Relaxed point defects in Zr5SiSn2 (Cmcm)

Each is one defect in a periodic cell, named by the atoms that it adds and removes. Nearby atoms may have rearranged, and its site needn't be the most stable one. Unless it was free, the lattice is the bulk crystal's, which may come from another functional.

One interstitial H atom (HSi2Sn4Zr10), relaxed in r2SCAN with the lattice free:
17
Lattice="0 0.0459 5.7243 7.1604 4.2084 0.0337 -14.3208 0 0" pbc="T T T"
Zr -2.274 4.11 0.08
Zr 2.271 4.11 0.081
Si -7.162 0.859 1.424
Zr -8.814 3.022 1.428
Zr -5.509 3.022 1.428
Sn -11.499 1.517 1.522
Sn -2.824 1.517 1.522
Zr -0.001 2.22 1.589
Zr -2.203 4.132 2.944
Zr 2.2 4.132 2.944
Zr -7.162 1.87 4.309
Sn -10.001 2.524 4.314
Sn -4.322 2.524 4.314
Zr -1.655 1.014 4.401
Zr 1.652 1.014 4.401
Si -0.001 3.175 4.449
H -7.162 3.791 5.615
